Crystal record: Cu2ZrSe3 (C2/m)

Cu2ZrSe3 was derived from Cu2HfSe3 (C2/m; itself a constructed crystal) by replacing Hf by Zr.

We optimised the atoms and lattice with plane-wave r2SCAN in our DFT code, keeping the symmetry. We then ran the hybrid HSE06 (VASP) on the result.

Computing times, on virtual CPUs of a shared AMD EPYC server
Method | k-points | One run
r2SCAN (our DFT code) | 7×4×7 | 1.9 min on 2 CPUs
MS-PBEl (VASP) | 7×4×7 | not given
HISS+SOC (our DFT code) | 4×2×4 | 8.6 min on 8 CPUs
HSE06 (VASP) | 4×2×4 | not given
One run is the wall time to compute the 12-atom cell from scratch, at fixed geometry with those k-points, plus any analysis of its bands, orbitals and charges, which differs between methods.

For the thermal conductivity, force constants were fitted to randomly displaced supercells, with k-meshes of their own, for the phonons' Boltzmann equation with three-phonon, four-phonon and isotope scattering. The crystal is perfect, ordered and at its 0 K volume, and conduction and scattering by electrons are left out. With r2SCAN or PBEsol, half of about 90 measured crystals came within a fifth and nine in ten within a factor of 2, not counting the softest and most anharmonic, for which no value is given. Heat that tunnels between modes is added, by Wigner's formula. Where vibrations are sensitive to thermal motion, as here, PBEsol has typically come out a sixth too low. A learned potential lacks long-range dipole forces, and is typically 10 to 25% from DFT.

The crystal is monoclinic (C2/m). Its primitive cell in fractional coordinates:
a, b, c = 3.879, 6.865, 9.832 Å; α, β, γ = 97.07°, 101.38°, 90°
Cu 0.0458 0.1597 0.0917
Cu 0.9542 0.8403 0.9083
Cu 0.29 0.5618 0.58
Cu 0.71 0.4382 0.42
Se 0.0826 0.831 0.1652
Se 0.9174 0.169 0.8348
Se 0.2459 0.2188 0.4917
Se 0.7541 0.7812 0.5083
Se 0.4154 0.6467 0.8307
Se 0.5846 0.3533 0.1693
Zr 0.3527 0.9559 0.7054
Zr 0.6473 0.0441 0.2946

Method | Band gap (eV) | Formation energy (eV/atom) | Volume per atom (Å³) | Mean lattice thermal conductivity at 300 K (W/(m K))
r2SCAN | 0.56 | −0.891 | 21.22 | 1.44
HSE06 | 1.10 | n/a | n/a | n/a

In r2SCAN the gap is indirect; the valence edge is mainly Se p and Cu d; the conduction edge is mainly Zr d. PBEsol in our DFT code disagrees on the mean lattice thermal conductivity at 300 K, giving 2.03 W/(m K). The machine-learned potential PET-OMat-S disagrees on the mean lattice thermal conductivity at 300 K, giving 0.88 W/(m K).

At 0 K, r2SCAN finds no imaginary vibration at the zone centre.